Relaxed structures from a DFT study of an N vacancy near the interface of SiO2 on GaN(1-100)

They can include metastable forms and reference structures, such as a clean host or a free molecule. Learned potentials proposed many of the starting structures, and made any amorphous part.

A periodic cell (Ga80H4N79O70Si35, charge +3), relaxed in r2SCAN:
268
Lattice="12.7344 0 0 0 10.3688 0 -0.7418 0.9081 25.2844" pbc="T T T"
N 10.903 4.764 0.411
Ga 10.981 2.815 0.561
N 4.58 4.883 0.621
Ga 10.987 8.01 0.581
Ga 1.392 8.101 0.591
N 10.85 9.966 0.584
N 1.483 10.1 0.584
Ga 1.382 2.859 0.683
Ga 4.473 2.973 0.659
N 7.698 4.621 0.719
N 1.399 4.802 0.658
Ga 4.506 8.084 0.783
N 4.635 10.044 0.785
N 7.683 9.973 0.86
Ga 7.768 2.797 1.037
Ga 7.746 8.008 0.965
Ga 12.539 0.285 1.499
Ga 9.392 5.382 1.55
Ga 12.498 5.486 1.481
N 9.387 2.152 1.613
N 12.518 2.233 1.581
N 3.017 2.269 1.637
Ga 2.946 5.53 1.606
N 9.376 7.338 1.576
N 12.547 7.436 1.569
Ga 9.38 0.212 1.689
Ga 2.982 0.312 1.685
Ga 6.138 5.432 1.678
N 6.131 7.377 1.67
N 2.917 7.464 1.661
Ga 6.136 0.201 1.818
O 6.181 2.192 1.815
N 12.512 4.821 3.333
Ga 12.526 2.863 3.427
N 2.974 4.837 3.415
N 9.356 4.789 3.389
Ga 12.54 8.041 3.424
N 12.532 10.002 3.35
Ga 9.388 2.845 3.516
Ga 2.971 2.891 3.493
N 6.154 4.796 3.477
Ga 9.378 7.999 3.502
Ga 2.936 8.054 3.509
N 2.976 10.011 3.473
N 9.352 9.953 3.478
Ga 6.142 8.018 3.578
N 6.155 9.978 3.583
Ga 6.154 2.885 3.695
Ga 10.976 0.239 4.381
Ga 1.357 0.271 4.377
N 1.374 2.227 4.35
N 4.545 2.211 4.412
N 7.786 2.197 4.396
N 10.959 2.196 4.369
Ga 7.783 5.435 4.399
Ga 10.963 5.436 4.359
Ga 1.353 5.455 4.355
Ga 4.532 5.457 4.419
N 1.357 7.404 4.396
N 4.536 7.401 4.411
N 7.769 7.38 4.389
N 10.965 7.385 4.369
Ga 7.786 0.236 4.459
Ga 4.529 0.258 4.469
Ga 1.368 2.846 6.223
Ga 10.942 2.838 6.24
N 1.366 4.8 6.176
N 4.561 4.798 6.222
N 7.765 4.789 6.207
N 10.937 4.791 6.18
N 1.371 9.983 6.192
N 10.951 9.971 6.196
Ga 4.551 2.848 6.287
Ga 7.777 2.84 6.285
Ga 1.371 8.029 6.26
Ga 4.543 8.025 6.292
Ga 7.763 8.015 6.279
Ga 10.962 8.018 6.25
N 4.549 9.974 6.256
N 7.763 9.966 6.251
N 2.954 2.196 7.125
N 6.167 2.197 7.135
N 12.521 2.194 7.127
N 9.368 7.374 7.14
N 9.359 2.192 7.158
Ga 2.949 5.436 7.151
Ga 6.167 5.429 7.163
Ga 9.362 5.423 7.165
Ga 12.52 5.43 7.156
N -0.198 7.381 7.188
N 2.952 7.387 7.188
N 6.152 7.378 7.15
Ga -0.204 10.608 7.163
Ga 2.946 10.61 7.173
Ga 6.153 10.608 7.171
Ga 9.369 10.605 7.167
Ga -0.226 2.829 8.983
Ga 2.96 2.83 8.978
Ga 6.167 2.834 9.001
Ga 9.342 2.828 9.032
N -0.223 4.785 8.973
N 2.954 4.786 8.959
N 6.172 4.786 8.977
N 9.351 4.777 8.982
Ga 6.143 8.009 9.022
Ga 9.372 8.01 9.002
N -0.207 9.959 8.974
N 2.955 9.963 8.98
N 6.146 9.959 8.97
N 9.353 9.964 8.975
Ga -0.179 8.012 9.07
Ga 2.953 8.019 9.073
N 1.366 2.166 9.843
N 4.567 2.175 9.853
N 7.74 2.201 9.941
N 10.933 2.189 9.925
Ga 1.367 5.446 9.913
Ga 4.558 5.43 9.884
Ga 7.769 5.396 9.948
N 7.765 7.348 9.851
N 10.952 7.357 9.942
Ga 1.376 10.571 9.945
Ga 4.55 10.584 9.916
Ga 7.737 10.614 9.884
Ga 10.947 10.598 9.918
Ga 10.93 5.403 9.957
N 4.55 7.38 9.97
N 1.397 7.39 10.069
Ga 1.369 2.854 11.637
Ga 4.552 2.828 11.673
N 1.355 4.816 11.707
N 4.561 4.786 11.673
Ga 7.771 8.018 11.654
N 4.53 9.944 11.721
N 10.946 9.937 11.72
N 7.719 9.963 11.668
Ga 7.708 2.82 11.828
Ga 10.938 2.835 11.781
N 7.784 4.761 11.793
N 10.906 4.781 11.791
Ga 10.957 7.988 11.783
N 1.38 9.917 11.755
Ga 4.571 8.011 11.857
Ga 1.409 8 12.036
N 2.943 2.207 12.506
N -0.172 2.129 12.604
N 9.336 2.131 12.637
N 6.245 7.316 12.607
N 9.319 7.403 12.648
Ga 9.323 10.567 12.599
N 6.089 2.123 12.73
Ga 2.978 5.396 12.653
Ga 6.143 5.362 12.663
Ga -0.207 10.53 12.702
Ga 6.131 10.53 12.675
Ga 2.957 10.599 12.723
Ga -0.217 5.354 12.756
Ga 9.345 5.423 12.816
N -0.247 7.305 12.909
N 3.092 7.352 13.102
H 9.37 2.407 13.621
O 2.869 4.43 14.147
Si 0.025 2.741 14.243
Si 2.879 2.844 14.157
O 5.987 4.39 14.186
O 6.083 9.518 14.19
O 9.152 9.757 14.19
H 2.887 10.25 14.195
Si 5.742 2.82 14.345
O -0.194 4.323 14.25
Si 6.366 7.946 14.262
Si 9.212 8.162 14.263
O -0.227 9.595 14.272
Si 12.145 8.057 14.526
O 9.506 4.994 14.578
O 1.495 2.271 14.769
O 4.254 2.33 14.81
O 5.199 7.058 14.943
Si 3.621 7.459 14.893
O 7.824 7.572 14.889
O 10.599 7.734 14.945
O 11.637 1.91 15.055
O 6.62 2.135 15.48
O 3.661 8.891 15.696
O 2.841 6.417 15.845
O 0.158 7.357 15.768
Si 9.389 4.684 16.153
O 7.927 4.104 16.48
Si 11.387 2.269 16.609
O 10.43 3.543 16.64
Si 7.275 2.695 16.839
O 8.238 1.455 17.142
O 9.6 5.869 17.234
O 0.077 2.64 17.27
Si 3.88 9.129 17.3
O 10.778 1.016 17.427
Si 0.09 7.547 17.389
Si 2.777 6.379 17.474
O 0.39 9.123 17.607
O 2.787 10.255 17.709
O 1.237 6.542 17.944
O 3.623 7.67 17.984
O 5.281 9.6 17.999
O 6.369 2.995 18.139
Si 9.354 1.06 18.192
O 3.416 5.056 18.151
O 11.478 7.255 18.218
Si 1.426 9.934 18.524
Si 10.101 6.516 18.613
Si 0.453 2.446 18.825
O 9.021 10.008 18.814
O 0.8 0.904 19.139
O 8.918 7.478 19.149
O 1.677 3.386 19.17
O 9.395 2.221 19.334
Si 3.118 4.004 19.347
O 4.201 2.822 19.453
Si 5.779 2.538 19.555
Si 5.624 9.834 19.583
O 11.954 2.928 19.743
O 1.826 8.921 19.712
O 6.082 0.991 19.836
Si 8.524 8.873 19.822
O 10.389 5.569 19.937
O 6.914 8.947 20.061
Si 10.6 2.387 20.399
O 4.301 9.603 20.524
O 3.126 4.717 20.804
O 6.414 3.32 20.858
Si 2.926 8.8 20.862
O 10.903 0.906 20.955
O 3.405 7.287 21.085
O 9.38 9.076 21.218
Si 9.77 5.044 21.331
O 8.157 5.283 21.296
O 5.515 5.734 21.414
O 10.107 3.468 21.501
Si 3.899 5.867 21.57
Si 6.714 4.673 21.652
O 12.012 9.015 21.843
Si 10.655 9.916 21.766
O 2.059 9.252 22.162
O 10.337 5.756 22.728
Si 0.571 9.339 22.79
O 3.511 5.736 23.172
O 0.281 10.922 23.163
O 6.775 4.53 23.348
O 10.304 10.465 23.267
O 2.66 1.143 23.825
O 5.419 11.022 23.795
O 8.131 1.28 23.914
O 8.255 6.689 24.003
Si 9.883 6.511 24.075
Si 9.772 1.212 24.248
Si 1.087 1.386 24.247
O 5.683 6.875 24.151
O 0.569 8.469 24.159
H 7.148 9.265 24.242
O 10.263 2.727 24.324
Si 6.919 5.859 24.261
Si 4.068 6.666 24.344
O 10.445 7.975 24.324
O 0.786 2.951 24.359
Si 6.891 10.777 24.398
Si 4.094 1.342 24.48
O 3.522 8.152 24.482
O 4.487 2.9 24.645
H 0.687 6.048 24.975

A periodic cell (Ga80H4N79O70Si35, charge +1), relaxed in r2SCAN:
268
Lattice="12.7344 0 0 0 10.3688 0 -0.7418 0.9081 25.2844" pbc="T T T"
N 10.909 4.736 0.419
Ga 7.768 2.562 0.637
Ga 10.954 2.779 0.617
Ga 7.76 8.047 0.641
Ga 10.938 7.964 0.625
Ga 1.395 8.079 0.607
N 10.865 9.929 0.631
N 1.484 10.072 0.601
Ga 1.397 2.834 0.699
N 7.706 4.523 0.686
N 1.407 4.783 0.675
N 4.58 4.881 0.652
Ga 4.506 2.968 0.802
Ga 4.564 8.076 0.791
N 4.64 10.059 0.81
N 7.719 10.023 0.918
Ga 12.535 0.264 1.507
Ga 9.335 5.355 1.529
Ga 12.488 5.461 1.478
N 12.535 2.213 1.6
Ga 6.202 5.435 1.642
Ga 2.961 5.527 1.613
N 9.338 7.32 1.592
N 12.551 7.411 1.579
Ga 9.388 0.229 1.741
Ga 2.989 0.3 1.702
N 9.398 2.17 1.664
N 2.99 2.255 1.7
N 6.188 7.389 1.657
N 2.935 7.463 1.665
O 6.099 2.202 1.837
Ga 6.156 0.204 1.853
N 12.512 4.807 3.347
Ga 12.517 2.846 3.435
N 2.974 4.832 3.434
N 9.352 4.787 3.399
Ga 9.357 7.972 3.447
Ga 12.534 8.026 3.424
N 12.536 9.989 3.373
Ga 9.367 2.838 3.47
Ga 2.962 2.881 3.524
N 6.16 4.799 3.47
Ga 2.949 8.044 3.507
Ga 6.172 7.997 3.518
N 9.364 9.932 3.524
N 2.975 10.001 3.499
Ga 6.168 2.877 3.638
N 6.152 9.963 3.617
Ga 1.351 5.448 4.35
Ga 10.949 5.43 4.344
Ga 10.972 0.236 4.387
Ga 1.356 0.262 4.381
N 1.364 2.219 4.385
N 4.555 2.214 4.432
N 7.78 2.188 4.41
N 10.949 2.194 4.388
Ga 7.783 5.429 4.386
Ga 4.551 5.455 4.401
N 1.362 7.398 4.405
N 4.553 7.398 4.411
N 7.77 7.372 4.408
N 10.958 7.379 4.375
Ga 7.789 0.228 4.458
Ga 4.538 0.257 4.471
Ga 1.364 2.845 6.23
Ga 10.938 2.836 6.227
N 1.367 4.799 6.189
N 4.565 4.8 6.226
N 7.765 4.786 6.216
N 10.938 4.791 6.188
Ga 10.958 8.013 6.231
N 1.372 9.98 6.211
N 10.956 9.968 6.218
Ga 4.559 2.848 6.275
Ga 7.775 2.833 6.263
Ga 1.373 8.025 6.253
Ga 4.553 8.022 6.269
Ga 7.765 8.012 6.259
N 4.55 9.973 6.272
N 7.764 9.964 6.269
N 2.958 2.199 7.136
N 6.17 2.197 7.149
N 12.516 2.195 7.145
Ga 2.955 5.437 7.139
Ga 12.517 5.43 7.148
N 9.369 7.374 7.149
N 9.357 2.192 7.169
Ga 6.171 5.429 7.151
Ga 9.361 5.422 7.153
N -0.198 7.382 7.195
N 2.958 7.388 7.193
N 6.154 7.379 7.16
Ga -0.204 10.608 7.163
Ga 2.95 10.612 7.17
Ga 6.157 10.608 7.166
Ga 9.37 10.605 7.162
Ga -0.226 2.834 8.98
Ga 2.963 2.835 8.97
Ga 6.17 2.838 8.991
Ga 9.344 2.831 9.02
N -0.221 4.79 8.982
N 2.956 4.792 8.964
N 6.173 4.79 8.983
N 9.354 4.781 8.988
Ga 6.146 8.013 9.009
Ga 9.373 8.013 8.989
N -0.204 9.963 8.988
N 2.957 9.968 8.989
N 6.148 9.963 8.979
N 9.355 9.968 8.986
Ga -0.179 8.014 9.059
Ga 2.957 8.022 9.061
N 1.369 2.172 9.851
N 4.569 2.181 9.858
N 7.743 2.206 9.946
N 10.933 2.195 9.934
Ga 4.56 5.436 9.875
Ga 7.771 5.402 9.937
Ga 1.369 5.451 9.907
N 7.767 7.354 9.856
N 10.954 7.362 9.947
Ga 1.379 10.576 9.941
Ga 4.552 10.589 9.911
Ga 7.74 10.619 9.878
Ga 10.947 10.604 9.914
Ga 10.93 5.408 9.951
N 4.552 7.386 9.975
N 1.401 7.395 10.074
Ga 1.374 2.861 11.635
Ga 7.774 8.026 11.647
Ga 4.552 2.837 11.664
N 1.358 4.824 11.711
N 4.562 4.795 11.674
N 10.948 9.945 11.726
N 4.532 9.951 11.725
N 7.722 9.972 11.673
Ga 7.712 2.827 11.816
Ga 10.94 2.841 11.778
N 7.786 4.769 11.793
N 10.906 4.788 11.797
Ga 4.574 8.017 11.849
Ga 10.957 7.996 11.776
N 1.384 9.924 11.76
Ga 1.411 8.005 12.022
N 2.948 2.216 12.513
N -0.166 2.137 12.609
N 9.336 2.14 12.641
Ga 2.981 5.404 12.649
N 6.249 7.326 12.609
Ga 9.325 10.575 12.598
N 6.09 2.132 12.721
Ga 6.146 5.371 12.654
N 9.321 7.411 12.65
Ga -0.204 10.536 12.7
Ga 6.134 10.538 12.67
Ga 2.961 10.606 12.722
Ga -0.215 5.359 12.752
Ga 9.343 5.43 12.812
N -0.244 7.312 12.908
N 3.097 7.358 13.106
H 9.366 2.418 13.625
O 2.877 4.44 14.149
Si 0.03 2.749 14.243
Si 2.888 2.853 14.158
O 5.99 4.401 14.183
O 6.089 9.529 14.191
O 9.161 9.766 14.193
H 2.891 10.268 14.197
Si 5.752 2.829 14.33
O -0.195 4.331 14.253
Si 6.37 7.957 14.259
Si 9.217 8.17 14.26
O -0.224 9.602 14.274
Si 12.149 8.062 14.52
O 9.475 5.008 14.583
O 1.503 2.287 14.778
O 4.266 2.344 14.816
O 5.207 7.068 14.947
Si 3.626 7.462 14.892
O 7.827 7.587 14.891
O 10.603 7.74 14.945
O 11.644 1.91 15.052
O 6.658 2.141 15.442
O 3.665 8.896 15.694
O 2.851 6.42 15.849
O 0.163 7.36 15.76
Si 9.371 4.692 16.158
O 7.91 4.117 16.507
Si 11.369 2.268 16.601
O 10.403 3.533 16.615
Si 7.262 2.695 16.828
O 8.222 1.46 17.158
O 9.609 5.87 17.239
O 0.045 2.657 17.274
Si 3.887 9.136 17.299
O 10.759 1.011 17.409
Si 0.096 7.556 17.381
Si 2.783 6.384 17.479
O 0.402 9.132 17.588
O 2.794 10.268 17.695
O 1.24 6.549 17.938
O 3.626 7.678 17.979
O 5.288 9.599 17.996
O 6.295 2.973 18.082
Si 9.347 1.066 18.202
O 3.419 5.064 18.162
O 11.481 7.267 18.203
Si 1.433 9.944 18.514
Si 10.109 6.525 18.62
Si 0.437 2.456 18.827
O 9.019 10.019 18.829
O 0.797 0.914 19.117
O 1.665 3.401 19.134
O 8.93 7.496 19.142
O 9.406 2.238 19.325
Si 3.104 4.009 19.358
Si 5.761 2.542 19.533
O 4.178 2.818 19.458
Si 5.628 9.833 19.589
O 1.83 8.936 19.696
O 6.074 0.997 19.816
O 11.953 2.921 19.764
Si 8.537 8.881 19.846
O 10.409 5.58 19.933
O 6.922 8.95 20.056
Si 10.591 2.387 20.421
O 4.299 9.595 20.512
O 6.439 3.349 20.781
O 3.085 4.707 20.812
Si 2.925 8.783 20.855
O 10.877 0.902 20.962
O 3.393 7.263 21.005
O 8.158 5.313 21.231
O 9.401 9.073 21.227
Si 9.768 5.066 21.333
O 5.479 5.721 21.355
O 10.089 3.482 21.496
Si 6.713 4.7 21.605
Si 3.87 5.863 21.573
O 12.035 9.007 21.819
Si 10.675 9.909 21.799
O 2.059 9.203 22.152
O 10.362 5.763 22.71
Si 0.578 9.32 22.799
O 3.439 5.767 23.151
O 0.302 10.905 23.151
O 6.773 4.517 23.26
O 10.413 10.443 23.304
O 2.658 1.008 23.832
O 5.5 0.939 23.902
O 8.208 1.117 23.875
O 8.268 6.585 23.951
Si 9.885 6.477 24.091
O 5.643 6.758 24.094
O 0.568 8.453 24.164
Si 9.797 1.153 24.292
Si 1.105 1.341 24.265
Si 6.914 5.804 24.255
O 10.43 7.947 24.346
O 10.276 2.68 24.372
O 0.819 2.908 24.379
Si 4.047 6.629 24.361
H 7.054 8.799 24.409
Si 4.05 1.399 24.509
O 3.531 8.128 24.499
O 4.166 2.997 24.6
Si 6.859 1.448 24.675
H 0.696 6.026 24.991

A periodic cell (Ga80H4N79O70Si35, net moment 1 μB), relaxed in r2SCAN:
268
Lattice="12.7344 0 0 0 10.3688 0 -0.7418 0.9081 25.2844" pbc="T T T"
N 10.906 4.736 0.407
Ga 7.769 2.559 0.641
Ga 10.951 2.779 0.616
N 4.581 4.884 0.643
Ga 7.758 8.045 0.641
Ga 10.936 7.962 0.626
Ga 1.394 8.077 0.609
N 10.863 9.929 0.624
N 1.486 10.07 0.592
Ga 1.397 2.833 0.696
N 7.707 4.521 0.677
N 1.405 4.782 0.668
Ga 4.511 2.969 0.807
Ga 4.563 8.077 0.792
N 4.641 10.061 0.805
N 7.718 10.021 0.913
Ga 12.535 0.262 1.506
Ga 9.335 5.355 1.532
Ga 12.487 5.458 1.478
N 12.533 2.211 1.593
Ga 6.202 5.433 1.645
Ga 2.961 5.524 1.612
N 9.337 7.32 1.588
N 12.549 7.41 1.573
Ga 9.387 0.226 1.743
Ga 2.99 0.299 1.703
N 9.397 2.168 1.664
N 2.988 2.254 1.695
N 6.187 7.389 1.654
N 2.934 7.461 1.659
O 6.105 2.202 1.831
Ga 6.156 0.202 1.856
N 12.511 4.803 3.343
Ga 12.517 2.843 3.433
N 2.974 4.828 3.432
N 9.352 4.782 3.398
Ga 9.356 7.968 3.447
Ga 12.533 8.022 3.424
N 12.536 9.985 3.369
Ga 9.366 2.834 3.473
Ga 2.962 2.877 3.523
N 6.16 4.796 3.469
Ga 2.948 8.04 3.506
Ga 6.171 7.992 3.519
N 9.364 9.928 3.523
N 2.975 9.996 3.497
Ga 6.168 2.874 3.639
N 6.153 9.957 3.617
Ga 1.351 5.443 4.35
Ga 10.949 5.426 4.344
Ga 10.973 0.232 4.387
Ga 1.355 0.258 4.38
N 1.363 2.214 4.384
N 4.554 2.209 4.431
N 7.78 2.184 4.412
N 10.949 2.19 4.388
Ga 7.782 5.425 4.388
Ga 4.551 5.451 4.402
N 1.361 7.394 4.404
N 4.552 7.394 4.412
N 7.77 7.368 4.409
N 10.958 7.375 4.375
Ga 7.789 0.224 4.46
Ga 4.538 0.253 4.471
Ga 1.364 2.841 6.228
Ga 10.937 2.832 6.226
N 1.367 4.795 6.191
N 4.564 4.796 6.23
N 7.765 4.782 6.22
N 10.938 4.787 6.19
Ga 10.957 8.009 6.23
N 1.372 9.976 6.212
N 10.955 9.963 6.22
Ga 4.559 2.844 6.274
Ga 7.774 2.83 6.263
Ga 1.373 8.021 6.253
Ga 4.552 8.017 6.269
Ga 7.764 8.007 6.259
N 4.55 9.969 6.274
N 7.764 9.96 6.273
N 2.958 2.194 7.139
N 12.516 2.191 7.148
Ga 2.954 5.433 7.14
Ga 12.517 5.427 7.148
N 6.17 2.193 7.154
N 9.357 2.189 7.173
Ga 6.17 5.426 7.152
Ga 9.36 5.419 7.153
N -0.198 7.378 7.198
N 2.957 7.385 7.197
N 6.154 7.376 7.164
N 9.368 7.37 7.153
Ga -0.204 10.605 7.162
Ga 2.949 10.608 7.169
Ga 6.156 10.605 7.167
Ga 9.369 10.602 7.162
Ga -0.227 2.832 8.979
Ga 2.962 2.833 8.968
Ga 6.169 2.836 8.991
Ga 9.343 2.829 9.02
N -0.222 4.787 8.988
N 2.956 4.79 8.97
N 6.172 4.788 8.989
N 9.353 4.779 8.993
Ga 6.144 8.011 9.009
Ga 9.372 8.011 8.989
N -0.205 9.96 8.992
N 2.957 9.965 8.994
N 6.147 9.961 8.985
N 9.354 9.966 8.991
Ga -0.179 8.012 9.057
Ga 2.956 8.019 9.06
N 1.369 2.171 9.855
N 4.568 2.178 9.863
N 10.932 2.193 9.94
Ga 1.369 5.45 9.907
Ga 4.559 5.435 9.876
Ga 7.769 5.4 9.937
N 7.766 7.353 9.863
Ga 1.378 10.575 9.94
Ga 4.551 10.587 9.911
Ga 7.739 10.618 9.879
Ga 10.947 10.603 9.914
N 7.742 2.205 9.953
Ga 10.93 5.407 9.95
N 4.551 7.385 9.982
N 10.953 7.361 9.952
N 1.401 7.393 10.08
Ga 1.373 2.862 11.633
Ga 7.773 8.026 11.649
Ga 4.552 2.838 11.663
N 1.357 4.824 11.717
N 4.562 4.796 11.68
N 10.947 9.945 11.73
N 4.531 9.952 11.732
N 7.721 9.972 11.679
Ga 7.712 2.828 11.816
Ga 10.938 2.841 11.776
N 7.786 4.77 11.801
N 10.905 4.789 11.803
Ga 4.572 8.017 11.849
Ga 10.956 7.997 11.774
N 1.384 9.925 11.765
Ga 1.41 8.004 12.017
N 2.947 2.219 12.518
N -0.167 2.138 12.613
N 9.336 2.141 12.647
N 6.249 7.327 12.619
Ga 9.324 10.577 12.598
N 6.088 2.133 12.728
Ga 2.98 5.406 12.65
Ga 6.145 5.371 12.655
N 9.32 7.414 12.658
Ga -0.204 10.536 12.699
Ga 6.132 10.539 12.671
Ga 2.959 10.607 12.722
Ga -0.216 5.36 12.752
Ga 9.343 5.432 12.81
N -0.246 7.313 12.915
N 3.101 7.359 13.119
H 9.366 2.419 13.63
Si 0.03 2.752 14.243
Si 2.887 2.856 14.159
O 2.876 4.443 14.154
O 5.988 4.404 14.191
O 6.091 9.533 14.2
O 9.164 9.77 14.199
H 2.889 10.278 14.2
Si 5.748 2.832 14.33
O -0.196 4.333 14.26
Si 6.372 7.96 14.265
Si 9.218 8.174 14.263
O -0.226 9.606 14.281
Si 12.149 8.064 14.519
O 9.48 5.012 14.588
O 1.501 2.292 14.784
O 4.263 2.35 14.824
Si 3.629 7.463 14.891
O 7.83 7.593 14.901
O 5.211 7.076 14.965
O 10.604 7.745 14.955
O 11.643 1.915 15.056
O 6.654 2.144 15.445
O 3.66 8.898 15.697
O 0.164 7.363 15.762
O 2.855 6.423 15.855
Si 9.373 4.697 16.159
O 7.912 4.122 16.509
Si 11.371 2.275 16.602
O 10.403 3.538 16.626
Si 7.264 2.699 16.826
O 8.23 1.468 17.152
O 9.609 5.874 17.242
O 0.049 2.664 17.275
Si 3.888 9.14 17.297
O 10.765 1.017 17.416
Si 0.098 7.562 17.38
Si 2.786 6.391 17.483
O 0.404 9.139 17.589
O 2.797 10.274 17.697
O 1.242 6.557 17.942
O 3.627 7.684 17.984
O 5.29 9.602 17.995
O 6.302 2.973 18.084
Si 9.35 1.072 18.201
O 3.421 5.071 18.167
O 11.483 7.273 18.204
Si 1.435 9.95 18.513
Si 10.112 6.529 18.621
Si 0.438 2.462 18.826
O 9.015 10.023 18.821
O 0.801 0.921 19.115
O 1.665 3.409 19.133
O 8.934 7.501 19.142
O 9.405 2.241 19.326
O 4.177 2.817 19.446
Si 3.107 4.012 19.359
Si 5.76 2.543 19.531
Si 5.629 9.833 19.588
O 1.83 8.942 19.694
O 6.072 0.998 19.814
O 11.953 2.927 19.761
Si 8.54 8.887 19.845
O 10.413 5.582 19.931
O 6.924 8.952 20.053
Si 10.592 2.389 20.42
O 4.3 9.593 20.51
O 6.434 3.35 20.777
O 3.093 4.7 20.815
O 10.884 0.901 20.948
Si 2.925 8.779 20.852
O 3.392 7.257 20.982
O 8.158 5.308 21.217
O 9.404 9.081 21.222
Si 9.769 5.069 21.333
O 5.481 5.724 21.343
O 10.092 3.485 21.493
Si 6.713 4.702 21.603
Si 3.874 5.865 21.571
O 12.039 9.01 21.812
Si 10.68 9.915 21.798
O 2.061 9.191 22.15
O 10.364 5.771 22.702
Si 0.579 9.319 22.8
O 3.437 5.779 23.143
O 0.31 10.906 23.139
O 6.772 4.515 23.25
O 10.418 10.457 23.295
O 2.661 1.011 23.822
O 5.499 0.943 23.894
O 8.204 1.108 23.866
O 8.265 6.577 23.929
Si 9.882 6.478 24.09
O 5.643 6.752 24.074
O 0.564 8.452 24.16
Si 9.791 1.155 24.292
Si 1.108 1.341 24.263
Si 6.914 5.801 24.253
O 10.418 7.954 24.335
O 10.262 2.684 24.363
O 0.815 2.907 24.37
Si 4.049 6.633 24.361
H 7.049 8.795 24.407
Si 4.051 1.402 24.508
O 3.54 8.134 24.49
O 4.161 3.001 24.594
Si 6.859 1.448 24.673
H 0.696 6.027 24.985
